Relaxed point defects in NiCa2La2O7 (C2)

Each is one defect in a periodic cell, named by the atoms that it adds and removes. Nearby atoms may have rearranged, and its site needn't be the most stable one. Unless it was free, the lattice is the bulk crystal's, which may come from another functional.

O in place of one La atom (Ca12La11Ni6O43, charge -3, atomic moments summing to 1.8 μB), loosely relaxed in r2SCAN:
72
Lattice="9.6783 0 -0.0147 -1.6029 8.3418 -5.7502 1.6029 8.3418 5.7502" pbc="T T T"
O 6.399 8.435 -4.797
O 4.053 6.717 -4.566
O -1.048 6.932 -4.613
O 4.194 9.944 -4.572
O 1.553 8.623 -4.489
O -1.112 9.705 -4.529
O 1.527 8.894 -3.161
Ca 0.076 5.43 -2.965
Ca 4.826 8.154 -2.989
Ca -0.052 10.99 -2.951
O 6.392 6.262 -2.872
O 6.644 11.794 -2.92
Ca 3.165 5.314 -2.797
Ca 7.923 8.169 -2.845
Ca 3.162 11.059 -2.834
O 6.534 3.003 -1.226
O 8.77 4.42 -1.156
O 1.544 5.807 -1.176
O 9.018 7.04 -1.2
O 4.058 9.672 -1.202
O 4.128 12.505 -1.157
O 9.096 12.517 -1.173
O 4.178 4.159 -1.146
O 3.974 7.069 -1.105
O 6.348 8.533 -1.131
O 8.791 9.853 -1.122
O 1.544 10.98 -1.114
O 6.417 13.965 -1.098
La 6.442 5.509 -0.783
La 1.637 8.345 -0.765
La 6.455 11.114 -0.804
La 1.74 14.201 -0.667
La 1.903 2.34 -0.584
Ni 0.008 5.673 -0.058
Ni 4.903 2.862 0.026
Ni 4.818 8.409 -0.026
Ni 0.025 11.145 -0.019
Ni 4.868 13.845 -0.006
La 8.112 2.743 0.671
La 8.061 13.948 0.723
La 3.158 5.489 0.758
La 8.045 8.337 0.755
La 3.234 11.161 0.8
O 0.79 4.297 0.982
O 8.163 5.805 1.067
O 0.794 6.928 1.116
O 5.669 7.086 1.068
O 3.273 8.517 1.075
O 0.711 9.724 1.079
O 5.555 9.703 1.126
O 8.162 11.318 1.066
O 0.864 12.384 1.126
O 5.646 12.493 1.082
O 3.337 13.737 1.091
O 5.606 4.203 1.173
O 3.192 3.152 1.314
Ca 6.569 5.401 2.78
Ca 1.676 8.184 2.805
Ca 6.568 10.958 2.803
Ca 9.663 5.416 2.918
O 3.27 6.238 2.86
Ca 4.781 8.161 2.948
O 8.012 8.911 2.904
Ca 9.699 10.943 2.931
O 3.265 11.554 3.011
O 5.731 6.795 4.549
O 10.683 9.715 4.549
O 10.49 7.021 4.577
O 5.711 9.818 4.587
O 3.128 8.34 4.687
La 7.614 8.338 5.108
Ni 11.206 8.355 5.724

O in place of one La atom (Ca12La11Ni6O43, charge +2, atomic moments summing to 0.9 μB), loosely relaxed in r2SCAN:
72
Lattice="9.6783 0 -0.0147 -1.6029 8.3418 -5.7502 1.6029 8.3418 5.7502" pbc="T T T"
Ni 8.057 8.311 -5.719
O 6.445 8.461 -4.852
O -1.084 6.869 -4.611
O 4.174 9.944 -4.552
O 3.967 6.758 -4.51
O -1.04 9.652 -4.511
Ca -0.043 5.463 -3.008
Ca 4.841 8.169 -2.991
Ca -0.19 11.101 -3.02
O 6.392 6.202 -2.932
O 6.508 11.903 -2.912
Ca 3.239 5.345 -2.775
Ca 7.946 8.152 -2.829
Ca 3.309 11.124 -2.837
O 1.494 9.849 -2.306
O 8.816 4.276 -1.186
O 1.559 5.457 -1.166
O 9.106 6.956 -1.226
O 3.887 7.104 -1.17
O 6.363 8.361 -1.163
O 4.23 9.775 -1.206
O 1.533 10.793 -1.163
O 3.893 12.717 -1.164
O 6.18 14.27 -1.156
O 6.432 2.84 -1.089
O 4.297 4.224 -1.119
O 8.639 9.899 -1.137
O 9.129 12.52 -1.14
O 4.064 1.6 -0.94
La 6.477 11.037 -0.862
La 6.502 5.525 -0.836
La 1.637 8.139 -0.733
La 1.567 13.944 -0.687
La 1.754 2.657 -0.635
Ni 0.028 5.557 -0.056
Ni 4.835 8.387 -0.094
Ni 4.907 2.898 0.042
Ni 9.629 11.047 -0.01
O 2.918 16.221 -0.007
Ni 4.738 13.918 0.08
La 8.127 2.755 0.728
La 8.011 8.306 0.749
La 7.935 13.962 0.683
La 3.307 5.581 0.805
La 3.352 11.103 0.783
O 5.645 12.556 0.935
O 8.161 5.794 1.022
O 5.568 7.006 1.017
O 3.277 8.542 1.016
O 5.678 9.631 1.007
O 3.345 3.148 1.15
O 0.703 4.208 1.064
O 5.664 4.18 1.123
O 0.861 6.778 1.123
O 0.535 9.57 1.07
O 8.16 11.373 1.089
O 1.011 12.153 1.115
O 3.303 13.629 1.235
Ca 6.528 5.439 2.72
Ca 1.703 8.118 2.741
Ca 4.803 8.342 2.79
Ca 6.474 10.974 2.761
Ca 9.571 5.462 2.932
O 3.369 6.352 2.922
O 7.751 8.933 2.907
O 4.058 10.928 2.93
Ca 9.603 10.854 2.941
O 10.902 9.665 4.49
O 10.584 7.001 4.573
O 5.42 7.099 4.886
O 3.422 8.337 4.922
La 7.712 8.413 5.103

O in place of one La atom (Ca12La11Ni6O43, charge -2, atomic moments summing to 0.8 μB), loosely relaxed in r2SCAN:
72
Lattice="9.6783 0 -0.0147 -1.6029 8.3418 -5.7502 1.6029 8.3418 5.7502" pbc="T T T"
O 6.398 8.447 -4.786
O 4.06 6.715 -4.567
O -1.048 6.942 -4.621
O 4.186 9.974 -4.577
O 1.576 8.604 -4.451
O -1.108 9.718 -4.53
O 1.561 8.98 -3.148
Ca 0.058 5.413 -2.965
Ca 4.834 8.147 -2.99
Ca 0.015 10.985 -2.975
O 6.412 6.252 -2.872
O 6.603 11.809 -2.912
Ca 3.16 5.319 -2.812
Ca 7.936 8.175 -2.849
Ca 3.203 11.057 -2.803
O 8.753 4.377 -1.159
O 1.537 5.799 -1.182
O 8.997 7.007 -1.186
O 4.073 9.669 -1.197
O 4.129 12.51 -1.157
O 9.079 12.489 -1.183
O 6.409 2.951 -1.101
O 4.206 4.184 -1.146
O 3.981 7.065 -1.116
O 6.36 8.509 -1.116
O 8.828 9.832 -1.141
O 1.551 10.999 -1.118
O 6.415 13.981 -1.102
La 6.455 5.558 -0.773
La 1.618 8.357 -0.769
La 6.462 11.112 -0.802
La 1.746 14.209 -0.662
La 1.858 2.353 -0.63
Ni 0.01 5.653 -0.054
Ni 4.896 2.897 0.03
Ni 4.817 8.401 -0.026
Ni 0.023 11.14 -0.021
Ni 4.87 13.849 -0.009
La 8.123 2.744 0.706
La 3.171 5.539 0.733
La 8.061 13.943 0.718
La 8.051 8.354 0.78
La 3.233 11.16 0.791
O 0.83 4.272 1.002
O 5.609 4.204 1.148
O 8.172 5.793 1.075
O 0.791 6.915 1.102
O 5.66 7.073 1.073
O 3.264 8.483 1.062
O 0.715 9.731 1.094
O 5.539 9.692 1.129
O 8.151 11.293 1.062
O 0.836 12.383 1.135
O 5.652 12.494 1.072
O 3.334 13.732 1.089
O 3.345 3.101 1.165
Ca 6.575 5.4 2.787
Ca 1.657 8.186 2.802
Ca 6.508 10.957 2.78
Ca 9.674 5.406 2.926
O 3.257 6.204 2.855
Ca 4.767 8.146 2.944
O 7.991 8.96 2.917
Ca 9.624 10.925 2.943
O 3.32 11.56 2.997
O 5.73 6.805 4.549
O 10.659 9.721 4.544
O 10.479 7.027 4.582
O 5.709 9.87 4.638
O 3.115 8.349 4.665
La 7.617 8.341 5.115
Ni 11.2 8.361 5.721

O in place of one Ni atom (Ca12La12Ni5O43, charge -2), loosely relaxed in r2SCAN:
72
Lattice="9.6783 0 -0.0147 -1.6029 8.3418 -5.7502 1.6029 8.3418 5.7502" pbc="T T T"
La 1.815 8.408 -5.128
O -1.334 8.236 -4.923
O 3.944 6.923 -4.646
O -0.423 7.151 -4.525
O -0.672 9.455 -4.494
O 6.438 9.614 -3.312
O 6.51 6.313 -3.068
Ca 0.074 5.347 -2.946
Ca 3.131 5.361 -2.853
Ca 4.816 8.157 -2.926
O 1.901 8.993 -2.901
Ca 0.157 10.92 -2.95
Ca 3.256 10.939 -2.881
O 6.331 12.188 -2.849
Ca 7.965 8.129 -2.702
O 8.875 12.29 -1.27
O 6.37 2.987 -1.204
O 4.204 4.232 -1.226
O 8.832 4.293 -1.167
O 9.054 6.908 -1.189
O 4.207 9.671 -1.168
O 8.988 9.698 -1.153
O 1.562 5.678 -1.097
O 3.994 7.005 -1.104
La 6.476 10.823 -1.118
O 1.575 11.26 -1.081
O 3.958 12.615 -1.142
O 6.309 14.199 -1.107
La 1.463 2.561 -0.865
O 6.433 8.208 -0.91
La 6.4 5.591 -0.845
La 1.647 8.302 -0.78
La 1.602 13.899 -0.768
Ni 4.846 2.869 -0.113
Ni 9.666 11.101 -0.052
Ni -0.01 5.591 -0.034
Ni 4.814 8.315 0.029
Ni 4.796 13.957 -0.046
La 7.908 13.635 0.63
La 3.184 5.471 0.734
La 3.313 11.09 0.717
La 7.957 2.9 0.841
La 8.182 8.304 0.792
O 5.644 1.458 0.909
O 3.282 2.918 1.022
O 8.085 5.763 0.968
O 8.085 11.075 0.973
O 5.638 12.561 1.014
O 0.712 4.139 1.069
O 5.598 4.114 1.111
O 5.465 6.913 1.106
O 3.252 8.478 1.062
O 5.522 9.666 1.111
O 0.787 9.804 1.105
O 0.565 12.517 1.105
O 3.26 13.979 1.088
O 0.707 6.886 1.158
Ca 6.496 10.93 2.719
Ca 6.449 5.483 2.789
O 3.172 11.785 2.83
Ca 9.607 5.376 2.893
O 3.082 6.078 2.869
Ca 4.901 8.225 2.901
O 7.802 8.831 2.917
Ca 9.61 11.005 2.913
Ca 1.707 8.105 3.054
O 3.377 8.656 4.416
O 10.387 9.741 4.53
O 10.341 6.769 4.636
O 5.584 6.857 4.592
O 5.575 9.971 4.559
La 8.432 8.33 4.958

O in place of one Ni atom (Ca12La12Ni5O43, charge -4), loosely relaxed in r2SCAN:
72
Lattice="9.6783 0 -0.0147 -1.6029 8.3418 -5.7502 1.6029 8.3418 5.7502" pbc="T T T"
La 1.193 8.244 -4.968
O 4.066 6.761 -4.609
O 4.142 9.974 -4.6
O 6.278 8.423 -4.536
O -0.621 6.81 -4.382
O -0.788 9.723 -4.372
Ca 7.94 8.132 -2.959
O 6.536 11.756 -2.969
Ca 0.096 5.312 -2.868
O 6.42 6.006 -2.854
Ca 4.704 8.226 -2.934
O 1.97 8.872 -2.908
Ca 0.075 11.047 -2.921
Ca 3.192 5.407 -2.783
Ca 3.172 10.97 -2.799
O 9.098 12.566 -1.16
O 4.187 4.203 -1.136
O 1.56 5.747 -1.083
O 9.04 7.033 -1.118
O 3.946 7.101 -1.071
O 6.376 8.424 -1.125
O 4.213 9.779 -1.135
O 8.784 9.907 -1.138
O 3.935 12.589 -1.107
O 4.1 1.566 -0.972
O 6.419 2.937 -1.03
O 8.799 4.394 -1.005
O 1.562 11.114 -1.045
O 6.352 13.697 -1.042
O 9.394 15.356 -0.915
La 1.626 2.653 -0.777
La 1.613 8.337 -0.756
La 6.469 11.151 -0.802
La 6.539 5.48 -0.705
La 1.637 13.787 -0.714
Ni 0.039 5.692 0.042
Ni 4.852 8.41 -0.017
Ni 9.664 11.164 -0.005
Ni 4.834 13.872 0.022
Ni 4.874 2.911 0.066
La 8.275 2.4 0.713
La 8.086 14.156 0.688
La 3.233 5.555 0.786
La 8.049 8.393 0.77
La 3.28 11.089 0.824
O 5.639 7.035 1.034
O 8.088 11.388 1.03
O 3.307 2.999 1.15
O 0.858 4.292 1.078
O 3.305 8.554 1.097
O 0.603 9.732 1.084
O 5.612 9.688 1.13
O 5.475 12.469 1.114
O 3.314 14.059 1.088
O 5.508 4.254 1.215
O 8.17 5.918 1.158
O 0.888 6.913 1.196
O 0.848 12.329 1.194
Ca 6.539 5.355 2.825
Ca 6.455 11.02 2.828
Ca 9.6 5.325 2.867
O 3.427 6.161 2.923
Ca 4.912 8.141 2.906
O 7.8 9.095 2.882
Ca 9.498 11.006 2.9
O 3.364 11.854 2.9
Ca 1.747 8.278 3.024
O 9.709 7.212 4.141
O 10.743 10.032 4.343
O 3.47 8.736 4.418
O 5.848 6.925 4.628
La 7.781 8.449 5.071

O in place of one Ni atom (Ca12La12Ni5O43, charge -1, atomic moments summing to 0.9 μB), loosely relaxed in r2SCAN:
72
Lattice="9.6783 0 -0.0147 -1.6029 8.3418 -5.7502 1.6029 8.3418 5.7502" pbc="T T T"
La 1.8 8.41 -5.079
O -1.329 8.253 -4.941
O 3.935 6.939 -4.651
O -0.423 7.157 -4.556
O -0.66 9.47 -4.517
O 6.453 9.612 -3.292
O 6.515 6.298 -3.073
Ca 0.081 5.36 -2.952
Ca 3.148 5.363 -2.86
Ca 4.836 8.151 -2.918
O 1.886 9.005 -2.892
Ca 0.155 10.917 -2.941
Ca 3.26 10.935 -2.863
O 6.303 12.18 -2.831
Ca 7.978 8.124 -2.713
O 8.892 12.304 -1.259
O 6.405 2.905 -1.188
O 4.215 4.194 -1.233
O 8.857 4.271 -1.164
O 9.062 6.891 -1.196
O 4.211 9.663 -1.164
O 1.578 5.643 -1.072
O 4.003 6.989 -1.102
O 8.98 9.701 -1.148
La 6.489 10.808 -1.101
O 1.575 11.251 -1.072
O 3.92 12.635 -1.134
O 6.281 14.218 -1.11
La 6.41 5.575 -0.857
O 6.429 8.187 -0.913
La 1.509 2.724 -0.845
La 1.641 8.294 -0.785
La 1.602 13.854 -0.765
Ni 4.855 2.836 -0.104
Ni -0.008 5.581 -0.028
Ni 4.814 8.304 0.027
Ni 9.667 11.099 -0.045
Ni 4.773 13.973 -0.045
La 7.9 13.641 0.62
La 3.323 11.082 0.733
La 3.232 5.495 0.758
La 8.167 8.291 0.781
O 5.633 1.441 0.937
La 7.968 2.893 0.876
O 3.295 2.926 1.021
O 8.079 5.741 0.962
O 8.092 11.08 0.989
O 5.63 12.573 0.993
O 0.714 4.146 1.098
O 5.605 4.094 1.095
O 5.47 6.916 1.12
O 3.245 8.466 1.052
O 5.522 9.651 1.117
O 0.79 9.79 1.105
O 0.571 12.507 1.119
O 3.254 14.01 1.096
O 0.694 6.876 1.15
Ca 6.505 10.908 2.724
Ca 6.431 5.49 2.796
O 3.196 11.821 2.822
Ca 9.581 5.375 2.905
O 3.09 6.14 2.883
Ca 1.662 8.063 2.919
Ca 4.841 8.224 2.895
O 7.827 8.823 2.91
Ca 9.647 11.008 2.892
O 3.24 8.79 4.373
O 10.543 9.737 4.514
O 10.296 6.817 4.601
O 5.546 6.889 4.595
O 5.568 9.916 4.561
La 8.385 8.308 4.95

O in place of one Ni atom (Ca12La12Ni5O43, charge -3, atomic moments summing to 0.9 μB), loosely relaxed in r2SCAN:
72
Lattice="9.6783 0 -0.0147 -1.6029 8.3418 -5.7502 1.6029 8.3418 5.7502" pbc="T T T"
La 1.126 8.284 -4.938
O 4.072 6.773 -4.592
O 6.297 8.398 -4.563
O 4.168 9.996 -4.556
O -0.729 6.779 -4.495
O -0.775 9.703 -4.316
Ca 0.094 5.315 -2.9
Ca 7.922 8.103 -2.923
Ca 4.681 8.269 -2.932
O 2.027 8.793 -2.93
Ca 0.04 11.082 -2.882
O 6.562 11.727 -2.948
Ca 3.221 5.439 -2.785
O 6.473 5.972 -2.839
Ca 3.187 10.999 -2.761
O 9.055 6.97 -1.152
O 4.189 4.192 -1.1
O 1.58 5.663 -1.074
O 3.991 7.093 -1.081
O 6.404 8.451 -1.108
O 4.221 9.785 -1.135
O 8.838 9.848 -1.101
O 9.064 12.503 -1.059
O 3.907 12.635 -1.09
O 6.435 2.893 -1.01
O 8.842 4.307 -1.024
O 1.558 11.092 -1.042
O 6.352 13.775 -1.044
O 4.03 1.564 -0.925
La 1.6 8.331 -0.779
La 6.515 11.163 -0.768
La 1.709 2.831 -0.746
La 6.569 5.462 -0.694
La 1.599 13.79 -0.709
Ni 0.056 5.643 0.034
Ni 4.867 8.421 -0.023
Ni 9.684 11.111 0.041
Ni 4.818 13.908 0.037
Ni 4.881 2.907 0.106
La 8.08 14.198 0.723
La 8.307 2.399 0.773
La 3.303 5.622 0.808
La 8.059 8.356 0.81
La 3.292 11.099 0.823
O 0.844 4.285 1.129
O 8.178 5.875 1.14
O 0.907 6.876 1.136
O 5.666 7.063 1.051
O 3.313 8.52 1.065
O 0.642 9.679 1.143
O 5.573 9.728 1.123
O 8.122 11.286 1.099
O 5.502 12.504 1.097
O 3.292 14.093 1.105
O 3.328 3.029 1.204
O 5.532 4.256 1.22
O 0.886 12.274 1.23
Ca 6.501 5.414 2.847
Ca 1.75 8.244 2.815
Ca 6.443 11.035 2.837
Ca 9.58 5.384 2.917
Ca 4.906 8.198 2.912
O 7.638 9.06 2.895
Ca 9.534 10.965 2.937
O 3.451 11.87 2.894
O 3.547 6.198 2.951
O 9.544 7.502 3.813
O 10.721 6.754 4.363
O 3.287 8.839 4.396
O 1.302 10.002 4.351
O 5.776 6.974 4.677
La 7.702 8.45 5.1

Ca in place of one O atom (Ca13La12Ni6O41, charge +2), loosely relaxed in r2SCAN:
72
Lattice="9.6783 0 -0.0147 -1.6029 8.3418 -5.7502 1.6029 8.3418 5.7502" pbc="T T T"
La 2.064 8.365 -5.12
O 4.123 6.837 -4.688
O 6.755 8.862 -4.461
O -0.335 7.807 -4.302
Ca 0.195 9.829 -3.158
O 6.613 6.042 -3.03
Ca 4.777 8.236 -2.969
Ca 0.071 5.399 -2.911
Ca 3.156 5.4 -2.874
O 2.19 8.687 -2.862
O 5.774 11.616 -2.873
Ca 0.594 12.489 -2.858
Ca 3.365 10.914 -2.842
Ca 7.778 7.894 -2.692
O 1.403 10.983 -1.386
O 8.653 12.111 -1.391
O 6.312 3.019 -1.168
O 4.009 4.123 -1.197
O 8.824 4.24 -1.157
O 4.074 7.01 -1.153
O 6.246 13.899 -1.173
O 9.007 6.841 -1.101
O 6.338 8.373 -1.061
O 8.901 9.537 -1.112
O 4.152 9.705 -1.061
O 1.54 5.567 -1.003
O 3.732 12.693 -1.046
La 1.61 2.829 -0.864
La 6.445 5.492 -0.835
La 6.381 10.937 -0.843
La 1.616 8.235 -0.719
La 1.629 14.394 -0.533
Ni 9.621 11.035 -0.179
Ni 4.773 2.831 -0.1
Ni 9.634 5.505 0.022
Ni 4.83 8.346 0.024
Ni 4.79 13.917 -0.038
Ni 0.197 0.38 0.169
La 3.384 5.693 0.637
La 7.926 13.576 0.625
La 7.913 2.848 0.74
La 3.075 11.155 0.668
La 8.036 8.227 0.818
O 0.679 12.554 0.84
O 5.692 1.473 0.91
O 8.019 5.611 1.034
O 0.872 9.852 1.021
O 8.142 11.119 1.01
O 5.573 12.511 1.02
O 5.378 4.166 1.051
O 5.605 6.982 1.087
O 3.261 8.352 1.096
O 3.31 14.146 1.141
O 3.189 2.74 1.153
O 0.61 4.033 1.17
O 0.681 6.762 1.246
O 5.58 9.595 1.174
Ca 6.516 10.932 2.732
Ca 6.236 5.379 2.809
O 3.073 11.83 2.801
Ca 9.293 5.317 2.91
O 3.332 6.061 2.94
Ca 1.626 8.057 2.895
Ca 4.785 8.238 2.944
O 8.229 8.948 2.912
Ca 9.656 10.925 2.886
O 5.568 9.899 4.515
O 10.422 6.661 4.555
O 5.729 6.916 4.568
O 10.563 9.684 4.595
O 3.203 8.542 4.682
La 8.473 8.197 4.973

Ca in place of one O atom (Ca13La12Ni6O41, charge +4), loosely relaxed in r2SCAN:
72
Lattice="9.6783 0 -0.0147 -1.6029 8.3418 -5.7502 1.6029 8.3418 5.7502" pbc="T T T"
La 1.974 8.337 -5.079
O 4.079 6.883 -4.669
O 6.767 8.821 -4.523
O -0.424 7.798 -4.381
Ca 0.157 9.93 -3.127
O 6.528 6.145 -2.985
Ca 4.808 8.222 -2.97
Ca 0.097 5.361 -2.919
Ca 3.179 5.393 -2.874
O 5.939 11.751 -2.88
O 2.03 8.746 -2.838
Ca 3.292 10.925 -2.824
Ca 7.801 7.916 -2.66
O 1.388 11.195 -1.405
O 8.747 12.38 -1.313
O 6.296 2.937 -1.163
O 4.021 4.089 -1.207
O 8.766 4.247 -1.198
O 4.03 7.038 -1.175
O 8.818 9.684 -1.167
O 6.311 14.055 -1.158
O 9.085 6.863 -1.081
O 6.332 8.4 -1.068
O 4.163 9.716 -1.106
O 1.547 5.469 -0.99
O 3.838 12.671 -1.032
La 1.633 2.838 -0.889
La 6.443 5.461 -0.851
La 6.376 10.968 -0.826
O 9 15.375 -0.833
La 1.595 8.17 -0.731
La 1.724 14.175 -0.577
Ni 9.62 11.128 -0.179
Ni 4.757 2.804 -0.084
Ni 0.066 0.128 0.018
Ni 9.631 5.452 0.013
Ni 4.819 8.363 -0.001
Ni 4.828 13.949 -0.027
La 3.441 5.704 0.608
La 7.867 2.838 0.72
La 3.094 11.076 0.669
La 7.903 13.643 0.705
La 8.005 8.251 0.776
O 0.838 9.833 0.94
O 0.694 12.528 0.948
O 5.642 1.458 0.972
O 8.007 5.637 0.983
O 8.136 11.167 1.003
O 5.64 12.565 1.03
O 3.165 2.765 1.126
O 0.497 3.881 1.128
O 5.396 4.135 1.058
O 5.599 6.993 1.062
O 3.248 8.381 1.08
O 3.327 14.132 1.139
O 5.556 9.611 1.156
O 0.774 6.576 1.315
Ca 2.116 4.245 2.747
Ca 6.493 10.929 2.725
Ca 6.216 5.404 2.805
Ca 1.638 8.045 2.809
Ca 9.65 10.915 2.831
O 3.121 11.794 2.782
Ca 9.16 5.189 2.855
O 3.344 6.079 2.92
Ca 4.772 8.226 2.929
O 8.234 8.947 2.861
O 5.591 9.835 4.534
O 5.714 6.918 4.579
O 10.569 9.648 4.583
O 3.158 8.485 4.676
La 8.25 8.304 4.952

Ca in place of one O atom (Ca13La12Ni6O41, charge +3, atomic moments summing to 0.9 μB), loosely relaxed in r2SCAN:
72
Lattice="9.6783 0 -0.0147 -1.6029 8.3418 -5.7502 1.6029 8.3418 5.7502" pbc="T T T"
La 2.002 8.349 -5.1
O 4.083 6.872 -4.673
O 6.749 8.844 -4.488
O -0.388 7.808 -4.346
Ca 0.169 9.884 -3.14
O 6.564 6.108 -2.996
Ca 4.798 8.229 -2.975
Ca 0.081 5.384 -2.921
Ca 3.167 5.395 -2.876
O 5.931 11.753 -2.882
O 2.083 8.735 -2.847
Ca 3.303 10.924 -2.831
Ca 7.791 7.912 -2.673
O 1.387 11.123 -1.404
O 8.711 12.287 -1.336
O 6.297 2.968 -1.166
O 4.02 4.108 -1.207
O 8.761 4.275 -1.189
O 4.035 7.037 -1.169
O 8.841 9.637 -1.158
O 6.282 14.019 -1.16
O 9.083 6.879 -1.079
O 6.332 8.391 -1.068
O 4.166 9.722 -1.097
O 1.541 5.489 -1.001
O 3.815 12.669 -1.039
La 1.608 2.813 -0.889
O 8.923 15.253 -0.938
La 6.438 5.476 -0.845
La 6.376 10.967 -0.837
La 1.604 8.195 -0.726
La 1.68 14.262 -0.565
Ni 9.616 11.093 -0.182
Ni 4.758 2.816 -0.092
Ni 0.083 0.166 0.047
Ni 9.632 5.475 0.014
Ni 4.82 8.363 0.005
Ni 4.81 13.939 -0.031
La 3.413 5.705 0.614
La 7.881 2.841 0.721
La 3.084 11.109 0.664
La 7.917 13.636 0.672
La 8.008 8.256 0.787
O 0.689 12.53 0.914
O 5.653 1.468 0.954
O 8.014 5.657 0.999
O 0.842 9.832 0.964
O 8.135 11.146 0.999
O 5.617 12.549 1.025
O 3.164 2.759 1.13
O 0.514 3.915 1.134
O 5.39 4.144 1.058
O 5.592 6.993 1.067
O 3.252 8.38 1.085
O 3.313 14.13 1.138
O 5.568 9.606 1.161
O 0.776 6.613 1.299
Ca 6.503 10.935 2.724
Ca 2.13 4.206 2.783
Ca 6.214 5.401 2.807
Ca 9.653 10.927 2.849
O 3.099 11.809 2.787
Ca 9.195 5.236 2.879
O 3.357 6.046 2.925
Ca 1.623 8.05 2.856
Ca 4.772 8.234 2.934
O 8.229 8.95 2.877
O 5.58 9.867 4.523
O 5.706 6.915 4.576
O 10.568 9.692 4.573
O 3.179 8.499 4.663
La 8.339 8.271 4.965

Ca in place of one La atom (Ca13La11Ni6O42, charge -1), loosely relaxed in r2SCAN:
72
Lattice="9.6783 0 -0.0147 -1.6029 8.3418 -5.7502 1.6029 8.3418 5.7502" pbc="T T T"
Ca 1.678 8.206 -5.008
O 6.485 8.467 -4.722
O 3.937 6.895 -4.592
O -0.913 6.967 -4.644
O -0.966 9.689 -4.563
O 4.134 9.879 -4.647
Ca 4.871 8.166 -2.957
Ca 0.115 10.882 -2.961
Ca 0.083 5.387 -2.942
O 6.401 6.24 -2.88
O 1.665 8.976 -2.933
O 6.483 11.805 -2.894
Ca 3.168 5.378 -2.815
Ca 7.993 8.155 -2.83
Ca 3.169 10.931 -2.827
O 4.159 4.135 -1.176
O 9 6.944 -1.176
O 4.164 9.714 -1.159
O 9.032 12.493 -1.177
O 6.41 2.921 -1.096
O 8.808 4.308 -1.124
O 1.558 5.717 -1.106
O 4.023 7.055 -1.088
O 6.403 8.488 -1.086
O 8.859 9.835 -1.117
O 1.571 11.219 -1.073
O 4.04 12.595 -1.113
O 6.407 14.024 -1.077
La 6.463 5.541 -0.769
La 1.628 8.339 -0.831
La 6.455 11.108 -0.778
La 1.619 13.93 -0.76
La 1.699 2.633 -0.738
Ni 9.673 0.026 -0.014
Ni 4.867 2.844 0.004
Ni 0.008 5.616 -0.013
Ni 4.85 8.402 0.004
Ni 0.014 11.169 -0.002
Ni 4.84 13.941 -0.004
La 8.106 2.745 0.739
La 8.097 8.33 0.748
La 8.09 13.913 0.747
La 3.208 5.544 0.753
La 3.236 11.119 0.773
O 3.311 3.005 1.095
O 0.806 4.235 1.055
O 5.56 4.168 1.143
O 8.144 5.743 1.078
O 5.661 7.052 1.097
O 3.295 8.519 1.082
O 0.774 9.789 1.09
O 8.13 11.29 1.067
O 5.616 12.57 1.091
O 3.28 14.012 1.07
O 0.747 6.893 1.154
O 5.56 9.697 1.161
O 0.74 12.451 1.165
Ca 6.524 5.38 2.8
Ca 1.689 8.162 2.798
Ca 6.52 10.941 2.806
Ca 9.639 5.364 2.923
O 3.25 6.247 2.864
O 8.067 9.017 2.867
Ca 9.638 10.941 2.935
O 3.218 11.741 2.913
Ca 4.78 8.153 2.96
O 5.765 6.917 4.594
O 10.48 7.04 4.607
O 10.666 9.708 4.554
O 3.199 8.407 4.746
O 5.659 9.803 4.697
La 7.963 8.337 4.996

Ca in place of one Ni atom (Ca13La12Ni5O42, charge -2), loosely relaxed in r2SCAN:
72
Lattice="9.6783 0 -0.0147 -1.6029 8.3418 -5.7502 1.6029 8.3418 5.7502" pbc="T T T"
La 1.649 8.291 -5.003
O 4.003 9.846 -4.691
O 3.903 6.882 -4.607
O 6.284 8.573 -4.526
O -0.598 6.869 -4.441
O -0.978 9.903 -4.374
Ca 0.085 5.365 -2.92
O 6.374 6.145 -2.91
Ca 4.827 8.142 -2.934
O 1.749 9.005 -2.887
Ca 0.134 11.001 -2.92
O 6.36 11.806 -2.897
Ca 3.179 5.372 -2.803
Ca 7.996 8.19 -2.823
Ca 3.197 10.943 -2.829
O 4.166 4.173 -1.175
O 8.964 6.949 -1.171
O 4.158 9.705 -1.158
O 9.007 12.441 -1.178
O 6.395 2.942 -1.087
O 8.839 4.321 -1.074
O 1.554 5.762 -1.096
O 4.007 7.034 -1.07
O 6.391 8.467 -1.09
O 8.907 9.789 -1.124
O 4.017 12.557 -1.098
O 6.37 13.958 -1.072
O 1.595 11.224 -1.024
La 1.573 2.694 -0.767
La 6.468 5.518 -0.772
La 1.601 8.323 -0.776
La 6.426 11.067 -0.815
La 1.651 13.805 -0.73
Ni 4.84 2.852 -0.007
Ni 0.001 5.654 0.002
Ni 4.84 8.38 -0.007
Ni 0.001 11.132 0.002
Ni 4.84 13.897 -0.006
Ca 0.004 16.642 0.001
La 8.037 13.809 0.717
La 8.102 2.69 0.753
La 3.213 5.521 0.767
La 8.079 8.323 0.759
La 3.258 11.065 0.81
O 8.087 11.23 1.015
O 3.284 2.939 1.073
O 0.848 4.325 1.065
O 8.127 5.762 1.088
O 5.665 7.031 1.058
O 3.289 8.472 1.076
O 5.526 9.702 1.145
O 0.768 9.787 1.111
O 5.659 12.557 1.089
O 3.311 13.967 1.061
O 5.514 4.169 1.166
O 0.714 6.954 1.156
O 0.678 12.437 1.166
Ca 6.502 5.368 2.791
Ca 1.684 8.193 2.812
Ca 6.481 10.944 2.816
Ca 9.601 5.364 2.909
O 3.293 6.152 2.902
Ca 4.85 8.143 2.921
O 7.929 9.007 2.872
Ca 9.549 11.002 2.909
O 3.32 11.809 2.886
O 10.257 6.886 4.424
O 10.655 9.9 4.362
O 3.4 8.577 4.517
O 5.781 6.881 4.591
O 5.674 9.851 4.676
La 8.045 8.282 4.987
